Relaxed structures from a DFT study of an adatom of H on free-standing monolayer 2H-MoSe2

They can include metastable forms and reference structures, such as a clean host or a free molecule. Learned potentials proposed many of the starting structures, and made any amorphous part.

A slab (HMo36Se72, charge +2, net moment 1 μB), relaxed in r2SCAN+rVV10:
109
Lattice="19.822 0 0 -9.911 17.1663 0 0 0 19" pbc="T T F"
Se 0.011 1.913 7.171
Se 3.305 1.909 7.169
Se 6.61 1.911 7.159
Se 9.911 1.906 7.158
Se 13.21 1.909 7.172
Se 16.51 1.916 7.172
Se -1.654 4.761 7.171
Se 1.657 4.771 7.165
Se 4.959 4.766 7.158
Se 8.257 4.768 7.157
Se 11.562 4.77 7.159
Se 14.864 4.768 7.162
Se -3.303 7.629 7.161
Se 0.002 7.625 7.159
Se 3.302 7.629 7.158
Se 6.609 7.629 7.158
Se 9.911 7.625 7.159
Se 13.212 7.628 7.158
Se -4.956 10.489 7.16
Se -1.654 10.49 7.158
Se 1.654 10.492 7.158
Se 4.957 10.484 7.163
Se 8.257 10.486 7.17
Se 11.564 10.488 7.162
Se 6.607 13.34 7.168
Se 9.914 13.337 7.172
Se -6.614 13.354 7.169
Se -3.304 13.355 7.159
Se 0.003 13.35 7.159
Se 3.307 13.354 7.172
Se -8.247 16.219 7.172
Se -4.951 16.213 7.164
Se -1.654 16.213 7.158
Se 1.649 16.217 7.162
Se 4.946 16.216 7.17
Se 8.258 16.213 7.248
Mo 3.318 0.001 8.832
Mo 6.611 0.004 8.82
Mo 9.907 0 8.82
Mo 16.452 0.038 8.85
Mo -1.648 2.853 8.835
Mo 1.656 2.871 8.832
Mo 4.958 2.862 8.822
Mo 8.263 2.862 8.818
Mo 11.554 2.867 8.823
Mo 14.861 2.871 8.833
Mo 0.001 5.721 8.823
Mo 3.311 5.724 8.82
Mo 6.607 5.724 8.818
Mo 9.908 5.718 8.818
Mo 13.215 5.723 8.82
Mo 16.512 5.723 8.823
Mo -1.647 8.582 8.818
Mo 1.65 8.585 8.819
Mo 4.954 8.575 8.82
Mo 8.261 8.576 8.822
Mo 11.562 8.582 8.82
Mo 14.863 8.579 8.819
Mo -6.607 11.441 8.823
Mo -3.305 11.447 8.818
Mo -0.001 11.441 8.818
Mo 3.307 11.438 8.823
Mo 6.599 11.439 8.832
Mo 9.917 11.431 8.832
Mo 8.259 14.23 8.849
Mo -4.956 14.304 8.823
Mo -1.649 14.306 8.819
Mo 1.647 14.312 8.823
Mo 4.963 14.307 8.833
Mo 11.558 14.31 8.834
Mo 3.295 17.162 8.832
Mo 0.063 0.036 8.85
Se 8.257 16.211 10.362
Se 0.019 1.939 10.507
Se 3.316 1.915 10.488
Se 6.613 1.911 10.48
Se 9.907 1.907 10.482
Se 13.199 1.915 10.486
Se 16.502 1.942 10.505
Se -1.654 4.775 10.483
Se 1.661 4.784 10.485
Se 4.961 4.77 10.481
Se 8.256 4.768 10.479
Se 11.56 4.774 10.481
Se 14.86 4.78 10.488
Se -3.302 7.634 10.479
Se 0.001 7.63 10.48
Se 3.301 7.63 10.48
Se 6.607 7.626 10.481
Se 9.913 7.622 10.48
Se 13.213 7.629 10.48
Se -4.952 10.487 10.479
Se -1.654 10.49 10.477
Se 1.65 10.491 10.48
Se 4.949 10.475 10.485
Se 8.257 10.474 10.486
Se 11.572 10.479 10.486
Se -6.603 13.348 10.484
Se -0.001 13.347 10.479
Se 3.296 13.348 10.481
Se 6.588 13.321 10.506
Se 9.932 13.318 10.503
Se -3.3 13.352 10.479
Se -8.22 16.213 10.505
Se -4.939 16.21 10.485
Se -1.654 16.212 10.48
Se 1.637 16.214 10.487
Se 4.92 16.209 10.506
H 8.255 16.209 11.843

A slab (HMo36Se72, charge +1), relaxed in r2SCAN+rVV10:
109
Lattice="19.822 0 0 -9.911 17.1663 0 0 0 19" pbc="T T F"
Se 0.011 1.916 7.174
Se 3.308 1.91 7.175
Se 6.609 1.909 7.164
Se 9.91 1.909 7.164
Se 13.21 1.91 7.176
Se 16.508 1.917 7.174
Se -1.652 4.763 7.175
Se 1.657 4.771 7.168
Se 4.958 4.768 7.164
Se 8.259 4.768 7.164
Se 11.56 4.768 7.164
Se 14.862 4.771 7.168
Se -3.304 7.628 7.165
Se 0.001 7.628 7.165
Se 3.305 7.629 7.165
Se 6.609 7.627 7.165
Se 9.91 7.627 7.165
Se 13.214 7.628 7.165
Se -4.957 10.49 7.165
Se -1.652 10.49 7.165
Se 1.654 10.49 7.165
Se 4.955 10.485 7.168
Se 8.259 10.485 7.176
Se 11.563 10.485 7.168
Se 6.605 13.337 7.174
Se 9.914 13.337 7.174
Se -6.611 13.354 7.175
Se -3.305 13.352 7.165
Se 0.001 13.352 7.165
Se 3.308 13.353 7.176
Se -8.246 16.217 7.173
Se -4.951 16.215 7.168
Se -1.652 16.214 7.164
Se 1.647 16.215 7.168
Se 4.942 16.217 7.174
Se 8.26 16.212 7.247
Mo 0.065 0.037 8.849
Mo 3.316 -0.002 8.834
Mo 6.611 0.003 8.824
Mo 9.908 0.003 8.824
Mo 16.454 0.037 8.849
Mo 1.657 2.872 8.834
Mo 4.962 2.864 8.826
Mo 8.259 2.862 8.822
Mo 11.557 2.864 8.826
Mo 14.862 2.872 8.834
Mo 18.17 2.853 8.836
Mo 0.005 5.722 8.826
Mo 3.308 5.723 8.824
Mo 6.608 5.721 8.823
Mo 9.91 5.721 8.823
Mo 13.21 5.723 8.824
Mo 16.514 5.722 8.827
Mo -4.956 8.582 8.823
Mo -1.652 8.581 8.822
Mo 1.653 8.582 8.823
Mo 4.957 8.578 8.825
Mo 8.259 8.575 8.827
Mo 11.562 8.578 8.825
Mo -3.305 11.444 8.822
Mo 0.001 11.444 8.822
Mo 3.305 11.44 8.827
Mo 6.6 11.434 8.835
Mo 9.919 11.434 8.835
Mo 13.213 11.44 8.827
Mo 8.26 14.231 8.849
Mo -4.953 14.308 8.826
Mo -1.652 14.306 8.823
Mo 1.649 14.308 8.827
Mo 4.962 14.309 8.836
Mo 11.557 14.309 8.836
Mo 3.291 17.165 8.835
Se 8.26 16.213 10.356
Se 0.018 1.94 10.505
Se 3.318 1.915 10.487
Se 6.612 1.909 10.483
Se 9.906 1.909 10.483
Se 13.201 1.915 10.488
Se 16.501 1.94 10.505
Se -1.652 4.774 10.484
Se 1.66 4.782 10.488
Se 4.96 4.771 10.483
Se 8.259 4.768 10.481
Se 11.558 4.771 10.484
Se 14.859 4.782 10.488
Se -3.304 7.632 10.482
Se 0 7.632 10.482
Se 3.304 7.629 10.482
Se 6.607 7.623 10.484
Se 9.912 7.623 10.484
Se 13.215 7.629 10.482
Se -4.953 10.489 10.482
Se -1.652 10.49 10.479
Se 1.65 10.489 10.482
Se 4.947 10.476 10.488
Se 8.259 10.474 10.488
Se 11.571 10.476 10.488
Se -6.602 13.348 10.484
Se 3.299 13.348 10.484
Se 6.588 13.32 10.505
Se 9.93 13.32 10.505
Se -3.301 13.35 10.482
Se -0.002 13.35 10.482
Se -8.222 16.211 10.505
Se -4.939 16.212 10.487
Se -1.652 16.212 10.482
Se 1.636 16.212 10.488
Se 4.919 16.211 10.504
H 8.262 16.217 11.836

A slab (HMo36Se72, charge +1), relaxed in r2SCAN+rVV10:
109
Lattice="19.822 0 0 -9.911 17.1663 0 0 0 19" pbc="T T F"
Se 9.912 1.909 7.747
Se 8.261 4.768 7.745
Se 11.563 4.768 7.748
Se 3.306 7.627 7.747
Se 6.61 7.628 7.747
Se 9.912 7.628 7.748
Se 13.213 7.627 7.749
Se -1.652 10.489 7.747
Se 1.655 10.49 7.747
Se 0.002 13.353 7.748
Se -1.652 16.214 7.748
Se -0.002 1.894 7.812
Se 3.301 1.905 7.771
Se 6.607 1.909 7.751
Se 13.217 1.91 7.758
Se 16.521 1.903 7.783
Se -1.654 4.763 7.766
Se 1.653 4.763 7.763
Se 4.958 4.765 7.751
Se 14.865 4.764 7.757
Se -3.305 7.626 7.75
Se 0.001 7.625 7.752
Se -4.958 10.489 7.75
Se 4.96 10.49 7.75
Se 8.263 10.489 7.758
Se 11.56 10.49 7.757
Se -6.612 13.351 7.766
Se -3.307 13.353 7.752
Se 3.312 13.355 7.757
Se 6.617 13.353 7.774
Se 9.91 13.354 7.783
Se -8.27 16.216 7.811
Se -4.959 16.215 7.763
Se 1.654 16.215 7.751
Se 4.963 16.219 7.774
Se 8.26 16.212 7.823
Mo 3.318 0.004 9.438
Mo 6.613 0.002 9.411
Mo 9.911 0.002 9.406
Mo 13.207 0.004 9.418
Mo 1.664 2.869 9.438
Mo 4.96 2.863 9.417
Mo 8.261 2.863 9.406
Mo 11.561 2.863 9.409
Mo 14.862 2.863 9.426
Mo 18.162 2.87 9.443
Mo 0.001 5.723 9.418
Mo 3.31 5.724 9.411
Mo 6.611 5.721 9.405
Mo 9.911 5.721 9.405
Mo 13.212 5.722 9.409
Mo 16.514 5.725 9.415
Mo -1.652 8.582 9.407
Mo 1.654 8.582 9.406
Mo 4.958 8.58 9.405
Mo 8.261 8.578 9.409
Mo 11.562 8.579 9.409
Mo 14.865 8.581 9.407
Mo -3.303 11.443 9.407
Mo 0.001 11.444 9.404
Mo 3.306 11.442 9.408
Mo 6.608 11.434 9.417
Mo 9.912 11.437 9.426
Mo 13.216 11.437 9.415
Mo -4.953 14.304 9.418
Mo -1.651 14.306 9.406
Mo 1.652 14.307 9.408
Mo 4.957 14.305 9.425
Mo 11.567 14.292 9.443
Mo 16.503 0.008 9.456
Mo 8.26 14.286 9.455
Mo 9.905 17.161 9.499
Se 3.325 1.919 11.092
Se 6.618 1.91 11.069
Se 9.909 1.909 11.065
Se 13.2 1.913 11.076
Se 16.499 1.928 11.103
Se 0.007 1.996 11.112
Se -1.659 4.794 11.084
Se 1.664 4.792 11.08
Se 4.964 4.774 11.069
Se 8.262 4.769 11.064
Se 11.559 4.77 11.066
Se 14.858 4.779 11.075
Se -3.305 7.636 11.068
Se 0.002 7.637 11.067
Se 3.307 7.633 11.065
Se 6.609 7.625 11.065
Se 9.911 7.623 11.066
Se 13.214 7.628 11.067
Se -4.95 10.484 11.068
Se -1.65 10.491 11.063
Se 1.651 10.489 11.063
Se 4.95 10.479 11.068
Se 8.258 10.474 11.075
Se 11.568 10.476 11.074
Se -6.588 13.331 11.084
Se -3.295 13.347 11.068
Se 0 13.35 11.063
Se 3.295 13.345 11.071
Se 6.587 13.318 11.091
Se 9.92 13.323 11.103
Se -8.178 16.173 11.112
Se -4.928 16.209 11.08
Se -1.646 16.212 11.065
Se 1.641 16.212 11.069
Se 4.917 16.21 11.091
Se 8.118 16.13 11.172
H 9.616 16.993 11.255

A slab (HMo36Se72, charge +1), relaxed in r2SCAN+rVV10:
109
Lattice="19.822 0 0 -9.911 17.1663 0 0 0 19" pbc="T T F"
Se 0.001 1.902 7.822
Se 3.301 1.906 7.787
Se 6.606 1.911 7.762
Se 9.911 1.91 7.753
Se 13.216 1.91 7.761
Se 16.522 1.905 7.786
Se -1.653 4.763 7.774
Se 1.655 4.763 7.775
Se 4.958 4.766 7.763
Se 8.26 4.769 7.754
Se 11.562 4.769 7.753
Se 14.865 4.765 7.762
Se -3.305 7.626 7.755
Se 0.001 7.623 7.759
Se 3.307 7.627 7.756
Se 6.611 7.628 7.754
Se 9.912 7.628 7.753
Se 13.213 7.628 7.753
Se -4.957 10.489 7.754
Se -1.652 10.489 7.751
Se 1.654 10.489 7.752
Se 4.96 10.489 7.755
Se 8.264 10.49 7.762
Se 11.56 10.49 7.761
Se -6.611 13.352 7.773
Se -3.307 13.353 7.757
Se 0.001 13.353 7.751
Se 3.309 13.354 7.758
Se 6.614 13.352 7.773
Se 9.912 13.355 7.786
Se -8.263 16.215 7.822
Se -4.958 16.217 7.773
Se -1.653 16.216 7.754
Se 1.653 16.215 7.754
Se 4.959 16.217 7.773
Se 8.264 16.215 7.821
Mo 6.614 0.003 9.42
Mo 9.911 0.002 9.411
Mo 13.208 0.003 9.42
Mo 4.961 2.864 9.43
Mo 8.262 2.864 9.414
Mo 11.561 2.864 9.414
Mo 14.861 2.864 9.429
Mo 0.001 5.724 9.427
Mo 3.311 5.726 9.422
Mo 6.612 5.723 9.415
Mo 9.912 5.722 9.412
Mo 13.212 5.722 9.414
Mo 16.513 5.725 9.421
Mo -1.652 8.582 9.412
Mo 1.654 8.583 9.412
Mo 4.959 8.582 9.412
Mo 8.261 8.58 9.414
Mo 11.563 8.58 9.414
Mo 14.865 8.581 9.411
Mo -3.303 11.442 9.411
Mo 0.001 11.444 9.408
Mo 3.305 11.443 9.411
Mo 6.608 11.437 9.42
Mo 9.912 11.438 9.429
Mo 13.216 11.436 9.42
Mo -4.952 14.304 9.425
Mo -1.65 14.306 9.411
Mo 1.652 14.306 9.411
Mo 4.954 14.304 9.425
Mo 0 -0.001 9.507
Mo 3.32 0.005 9.452
Mo 16.502 0.004 9.451
Mo 1.664 2.873 9.453
Mo 18.159 2.872 9.452
Mo 8.256 14.289 9.452
Mo 11.568 14.289 9.452
Se 3.327 1.92 11.106
Se 6.621 1.911 11.08
Se 9.911 1.908 11.071
Se 13.201 1.911 11.079
Se 16.495 1.92 11.105
Se 0 2.018 11.131
Se -1.663 4.798 11.092
Se 1.665 4.798 11.093
Se 4.967 4.778 11.081
Se 8.264 4.77 11.072
Se 11.56 4.77 11.072
Se 14.857 4.777 11.079
Se -3.306 7.637 11.073
Se 0.001 7.64 11.075
Se 3.308 7.638 11.074
Se 6.61 7.629 11.072
Se 9.912 7.625 11.072
Se 13.214 7.628 11.071
Se -4.949 10.483 11.072
Se -1.649 10.491 11.068
Se 1.651 10.491 11.068
Se 4.952 10.484 11.073
Se 8.257 10.477 11.079
Se 11.567 10.477 11.079
Se -6.586 13.325 11.091
Se -3.294 13.346 11.073
Se 0.001 13.35 11.067
Se 3.295 13.346 11.073
Se 6.588 13.326 11.091
Se 9.912 13.325 11.105
Se -8.16 16.156 11.132
Se -4.922 16.208 11.091
Se -1.643 16.211 11.072
Se 1.643 16.211 11.072
Se 4.923 16.208 11.091
Se 8.161 16.157 11.131
H -9.907 17.158 11.249

A slab (HMo36Se72, net moment 1 μB), relaxed in r2SCAN+rVV10:
109
Lattice="19.822 0 0 -9.911 17.1663 0 0 0 19" pbc="T T F"
Se 13.211 1.909 7.245
Se 16.52 1.936 7.228
Se 14.866 4.781 7.248
Se 1.641 16.206 7.248
Se 4.932 16.197 7.228
Se 0.005 1.886 7.3
Se 3.299 1.907 7.277
Se 6.602 1.908 7.262
Se 9.905 1.907 7.25
Se -1.644 4.764 7.271
Se 1.652 4.761 7.278
Se 4.953 4.768 7.269
Se 8.255 4.771 7.259
Se 11.56 4.773 7.25
Se -3.3 7.631 7.261
Se 0.004 7.627 7.27
Se 3.305 7.629 7.272
Se 6.606 7.632 7.269
Se 9.908 7.634 7.262
Se 13.215 7.635 7.257
Se -4.956 10.493 7.264
Se -1.65 10.489 7.264
Se 1.656 10.489 7.27
Se 4.962 10.494 7.278
Se 8.258 10.494 7.277
Se 11.561 10.494 7.268
Se 0.001 13.347 7.261
Se 3.312 13.347 7.271
Se -6.613 13.355 7.274
Se -3.306 13.351 7.264
Se 6.628 13.358 7.299
Se 9.901 13.361 7.3
Se -8.272 16.216 7.3
Se -4.96 16.212 7.268
Se -1.657 16.21 7.257
Se 8.265 16.209 7.325
Mo 3.314 0.002 8.935
Mo 6.609 -0.001 8.919
Mo 9.908 -0.001 8.909
Mo 16.465 0.031 8.851
Mo -1.65 2.856 8.932
Mo 1.655 2.858 8.943
Mo 4.957 2.861 8.927
Mo 8.259 2.861 8.913
Mo 11.56 2.863 8.903
Mo 14.865 2.872 8.899
Mo -3.306 5.723 8.916
Mo 0.001 5.723 8.93
Mo 3.305 5.721 8.93
Mo 6.608 5.722 8.922
Mo 9.911 5.722 8.913
Mo 13.214 5.725 8.909
Mo -4.955 8.583 8.917
Mo -1.651 8.583 8.922
Mo 1.652 8.583 8.928
Mo 4.957 8.582 8.93
Mo 8.259 8.581 8.927
Mo 11.565 8.582 8.919
Mo -6.605 11.443 8.926
Mo -3.302 11.443 8.921
Mo 0.001 11.443 8.922
Mo 3.303 11.443 8.93
Mo 6.611 11.443 8.943
Mo 9.914 11.434 8.935
Mo -8.252 14.301 8.948
Mo -4.954 14.304 8.926
Mo -1.651 14.304 8.917
Mo 1.65 14.307 8.916
Mo 4.96 14.306 8.932
Mo 3.293 17.162 8.899
Mo 8.267 14.303 8.987
Mo -9.905 17.16 8.988
Se -0.002 1.927 10.609
Se 3.315 1.91 10.594
Se 6.615 1.907 10.576
Se 9.915 1.908 10.565
Se 13.213 1.908 10.552
Se 16.503 1.9 10.56
Se -1.659 4.77 10.582
Se 1.653 4.774 10.591
Se 4.96 4.769 10.584
Se 8.264 4.766 10.573
Se 11.564 4.765 10.566
Se 14.861 4.767 10.567
Se -3.305 7.628 10.576
Se -0.002 7.631 10.585
Se 3.304 7.629 10.586
Se 6.609 7.625 10.584
Se 9.915 7.623 10.576
Se 13.217 7.625 10.573
Se -4.951 10.486 10.578
Se -1.651 10.49 10.579
Se 1.649 10.492 10.585
Se 4.951 10.486 10.591
Se 8.263 10.479 10.594
Se 11.572 10.478 10.585
Se -6.593 13.343 10.593
Se -3.298 13.35 10.578
Se 6.589 13.344 10.609
Se 9.932 13.321 10.605
Se 0.001 13.354 10.576
Se 3.298 13.357 10.582
Se -8.222 16.21 10.606
Se -4.94 16.21 10.585
Se -1.647 16.213 10.572
Se 1.651 16.218 10.567
Se 4.954 16.23 10.559
Se 8.342 16.165 10.762
H 9.345 15.585 11.772

A slab (HMo36Se72, net moment 1 μB), relaxed in r2SCAN+rVV10:
109
Lattice="19.822 0 0 -9.911 17.1663 0 0 0 19" pbc="T T F"
Se -0.005 1.936 7.678
Se 3.306 1.908 7.673
Se 6.614 1.908 7.671
Se 9.919 1.908 7.682
Se 13.224 1.907 7.705
Se 16.518 1.884 7.739
Se -1.66 4.763 7.701
Se 1.653 4.781 7.674
Se 4.96 4.773 7.671
Se 8.266 4.771 7.678
Se 11.568 4.768 7.691
Se 14.869 4.759 7.706
Se -3.307 7.627 7.693
Se -0.003 7.63 7.683
Se 3.306 7.636 7.676
Se 6.613 7.635 7.682
Se 9.914 7.633 7.691
Se 13.215 7.629 7.696
Se -4.958 10.488 7.693
Se -1.653 10.489 7.685
Se 1.654 10.493 7.683
Se 4.96 10.496 7.69
Se 8.264 10.497 7.705
Se 11.557 10.496 7.706
Se -6.616 13.346 7.701
Se -3.304 13.347 7.683
Se 0.004 13.351 7.683
Se 3.314 13.357 7.701
Se 6.621 13.364 7.733
Se 9.891 13.362 7.739
Se -8.236 16.193 7.678
Se -4.944 16.206 7.674
Se -1.645 16.21 7.676
Se 1.659 16.213 7.69
Se 4.974 16.217 7.733
Se 8.262 16.214 7.794
Mo 0.066 0.037 9.31
Mo 6.615 0 9.33
Mo 9.91 0 9.339
Mo 1.66 2.879 9.331
Mo 4.962 2.864 9.326
Mo 8.262 2.862 9.333
Mo 11.562 2.862 9.35
Mo 0.003 5.726 9.342
Mo 3.308 5.727 9.33
Mo 6.61 5.723 9.333
Mo 9.912 5.722 9.343
Mo -1.651 8.584 9.344
Mo 1.652 8.584 9.337
Mo 4.955 8.581 9.339
Mo 8.26 8.581 9.35
Mo -3.302 11.443 9.344
Mo 0 11.443 9.34
Mo 3.302 11.441 9.348
Mo -4.95 14.305 9.342
Mo -1.65 14.304 9.337
Mo 1.649 14.304 9.348
Mo -6.588 17.163 9.331
Mo 13.203 0.001 9.363
Mo 16.497 0.001 9.433
Mo 14.864 2.86 9.375
Mo 18.165 2.867 9.373
Mo -3.304 5.727 9.357
Mo 13.214 5.722 9.354
Mo -4.954 8.583 9.352
Mo 11.563 8.582 9.354
Mo -6.602 11.44 9.357
Mo 6.603 11.432 9.363
Mo 9.909 11.442 9.375
Mo 4.949 14.301 9.38
Mo 8.25 14.285 9.433
Mo 11.566 14.296 9.373
Se 0.022 1.944 11.005
Se 3.314 1.913 10.981
Se 6.609 1.909 10.987
Se 9.903 1.907 10.997
Se 13.199 1.911 11.021
Se 16.516 1.933 11.049
Se -1.646 4.786 11.014
Se 1.664 4.778 10.993
Se 4.958 4.767 10.987
Se 8.256 4.766 10.993
Se 11.558 4.769 11.006
Se 14.864 4.779 11.018
Se -3.3 7.636 11.01
Se 0.004 7.632 10.998
Se 3.304 7.627 10.993
Se 6.604 7.622 10.997
Se 9.91 7.623 11.006
Se 13.216 7.629 11.01
Se -4.947 10.489 11.01
Se -1.649 10.491 11
Se 1.647 10.486 10.999
Se 4.943 10.474 11.008
Se 8.256 10.474 11.021
Se 11.571 10.482 11.018
Se -6.589 13.347 11.014
Se -0.006 13.349 10.999
Se 3.284 13.339 11.016
Se 6.571 13.301 11.048
Se 9.932 13.335 11.049
Se -3.298 13.353 10.998
Se -8.216 16.212 11.005
Se -4.941 16.217 10.994
Se -1.653 16.213 10.993
Se 1.632 16.209 11.008
Se 4.894 16.205 11.048
H 9.289 16.806 11.221
Se 7.97 16.045 11.329

A slab (HMo36Se72, net moment 1 μB), relaxed in r2SCAN+rVV10:
109
Lattice="19.822 0 0 -9.911 17.1663 0 0 0 19" pbc="T T F"
Se 3.306 1.919 7.218
Se 6.61 1.909 7.205
Se 9.916 1.906 7.205
Se 13.221 1.903 7.217
Se 16.523 1.909 7.213
Se 0.02 1.962 7.182
Se -1.651 4.772 7.217
Se 1.659 4.789 7.205
Se 4.959 4.771 7.204
Se 8.263 4.766 7.204
Se 11.566 4.764 7.205
Se 14.868 4.767 7.208
Se -3.305 7.63 7.204
Se -0.003 7.634 7.203
Se 3.3 7.631 7.202
Se 6.607 7.625 7.205
Se 9.911 7.626 7.206
Se 13.215 7.626 7.207
Se -4.956 10.488 7.207
Se -1.654 10.491 7.204
Se 1.646 10.489 7.203
Se 4.941 10.473 7.206
Se 8.25 10.482 7.219
Se 11.562 10.484 7.212
Se -6.6 13.347 7.211
Se 3.299 13.348 7.216
Se 6.569 13.306 7.182
Se 9.922 13.334 7.224
Se -3.302 13.351 7.206
Se -0.001 13.351 7.203
Se -8.238 16.21 7.222
Se -4.951 16.215 7.211
Se -1.648 16.213 7.205
Se 1.654 16.211 7.207
Se 4.956 16.207 7.213
Se 8.306 16.185 7.323
Mo 3.321 0.008 8.874
Mo 6.616 0.003 8.863
Mo 9.914 0 8.863
Mo 16.466 0.029 8.881
Mo 0.11 0.142 8.886
Mo -1.64 2.862 8.875
Mo 1.651 2.897 8.873
Mo 4.964 2.868 8.865
Mo 8.264 2.859 8.861
Mo 11.564 2.86 8.865
Mo 14.875 2.866 8.873
Mo -3.307 5.728 8.866
Mo 0.006 5.734 8.865
Mo 3.309 5.733 8.863
Mo 6.61 5.72 8.862
Mo 9.915 5.718 8.862
Mo 13.215 5.718 8.864
Mo -4.953 8.58 8.863
Mo -1.654 8.584 8.861
Mo 1.648 8.585 8.861
Mo 4.948 8.572 8.863
Mo 8.256 8.572 8.866
Mo 11.564 8.574 8.865
Mo -6.601 11.44 8.868
Mo -3.302 11.443 8.862
Mo -0.002 11.444 8.861
Mo 3.295 11.432 8.865
Mo 6.574 11.425 8.874
Mo 9.912 11.424 8.875
Mo 8.19 14.139 8.888
Mo -8.234 14.291 8.878
Mo -4.949 14.301 8.867
Mo -1.649 14.304 8.862
Mo 1.644 14.304 8.865
Mo 4.959 14.293 8.874
Mo 3.302 17.155 8.872
Se 8.312 16.182 10.34
Se 3.315 1.925 10.523
Se 6.614 1.909 10.52
Se 9.912 1.906 10.521
Se 13.212 1.907 10.523
Se 16.517 1.925 10.538
Se -1.651 4.783 10.52
Se 1.662 4.799 10.528
Se 4.961 4.773 10.521
Se 8.262 4.766 10.518
Se 11.564 4.766 10.522
Se 14.865 4.776 10.526
Se -3.304 7.633 10.522
Se -0.003 7.638 10.522
Se 3.299 7.631 10.522
Se 6.605 7.621 10.521
Se 9.912 7.622 10.521
Se 13.217 7.625 10.52
Se -4.951 10.486 10.522
Se -1.653 10.49 10.519
Se 1.643 10.487 10.522
Se 4.933 10.464 10.528
Se 8.248 10.471 10.524
Se 11.569 10.475 10.526
Se -6.59 13.341 10.532
Se -3.297 13.349 10.521
Se -0.004 13.349 10.521
Se 3.291 13.343 10.52
Se 9.934 13.317 10.537
Se -8.217 16.211 10.537
Se -4.939 16.214 10.524
Se -1.648 16.212 10.519
Se 1.644 16.209 10.525
Se 4.939 16.203 10.537
Se 0.024 1.985 10.575
Se 6.55 13.291 10.574
H 8.253 16.219 11.818

A slab (HMo36Se72, net moment 1 μB), relaxed in r2SCAN+rVV10:
109
Lattice="19.822 0 0 -9.911 17.1663 0 0 0 19" pbc="T T F"
Se 3.305 1.92 7.22
Se 6.609 1.91 7.208
Se 9.913 1.908 7.208
Se 13.219 1.905 7.219
Se 16.521 1.911 7.213
Se 0.018 1.964 7.182
Se -1.653 4.774 7.219
Se 1.657 4.79 7.208
Se 4.957 4.772 7.208
Se 8.261 4.767 7.208
Se 11.564 4.766 7.208
Se 14.866 4.769 7.21
Se -3.306 7.631 7.206
Se -0.004 7.635 7.206
Se 3.298 7.633 7.204
Se 6.605 7.626 7.207
Se 9.909 7.627 7.208
Se 13.214 7.627 7.208
Se -4.956 10.489 7.208
Se -1.655 10.492 7.207
Se 1.645 10.491 7.206
Se 4.939 10.474 7.207
Se 8.248 10.483 7.219
Se 11.561 10.485 7.213
Se -6.601 13.348 7.211
Se 3.298 13.349 7.218
Se 6.568 13.307 7.182
Se 9.921 13.335 7.222
Se -3.303 13.353 7.208
Se -0.003 13.352 7.206
Se -8.24 16.212 7.222
Se -4.952 16.217 7.213
Se -1.65 16.214 7.208
Se 1.651 16.212 7.21
Se 4.954 16.208 7.213
Se 8.305 16.186 7.322
Mo 3.319 0.009 8.875
Mo 6.614 0.004 8.866
Mo 9.913 0.002 8.866
Mo 16.464 0.031 8.88
Mo 0.107 0.143 8.887
Mo -1.641 2.863 8.875
Mo 1.649 2.899 8.875
Mo 4.962 2.87 8.868
Mo 8.262 2.86 8.865
Mo 11.562 2.861 8.868
Mo 14.874 2.868 8.874
Mo -3.309 5.729 8.868
Mo 0.004 5.735 8.868
Mo 3.307 5.734 8.866
Mo 6.608 5.721 8.865
Mo 9.913 5.72 8.865
Mo 13.214 5.719 8.866
Mo -4.955 8.582 8.865
Mo -1.655 8.585 8.864
Mo 1.646 8.586 8.865
Mo 4.946 8.574 8.866
Mo 8.255 8.573 8.867
Mo 11.563 8.576 8.866
Mo -6.603 11.441 8.869
Mo -3.304 11.444 8.865
Mo -0.004 11.446 8.864
Mo 3.294 11.433 8.868
Mo 6.573 11.427 8.874
Mo 9.911 11.426 8.874
Mo 8.189 14.141 8.886
Mo -8.236 14.292 8.877
Mo -4.951 14.303 8.869
Mo -1.65 14.305 8.865
Mo 1.643 14.306 8.867
Mo 4.959 14.295 8.875
Mo 3.301 17.156 8.874
Se 8.31 16.184 10.339
Se 3.312 1.926 10.525
Se 6.612 1.91 10.523
Se 9.911 1.908 10.524
Se 13.212 1.909 10.524
Se 16.516 1.925 10.539
Se -1.653 4.783 10.522
Se 1.661 4.8 10.531
Se 4.959 4.775 10.524
Se 8.261 4.767 10.521
Se 11.562 4.768 10.524
Se 14.864 4.777 10.528
Se -3.305 7.634 10.525
Se -0.004 7.639 10.525
Se 3.297 7.633 10.525
Se 6.603 7.623 10.523
Se 9.91 7.624 10.523
Se 13.215 7.627 10.522
Se -4.953 10.487 10.523
Se -1.655 10.492 10.522
Se 1.642 10.489 10.525
Se 4.932 10.467 10.53
Se 8.247 10.474 10.524
Se 11.567 10.477 10.526
Se -6.592 13.343 10.532
Se 3.29 13.345 10.521
Se 9.932 13.318 10.536
Se -3.3 13.351 10.523
Se -0.005 13.35 10.524
Se -8.219 16.211 10.536
Se -4.942 16.215 10.526
Se -1.65 16.213 10.522
Se 1.643 16.21 10.528
Se 4.939 16.205 10.539
Se 0.022 1.985 10.575
Se 6.55 13.293 10.575
H 8.244 16.222 11.818
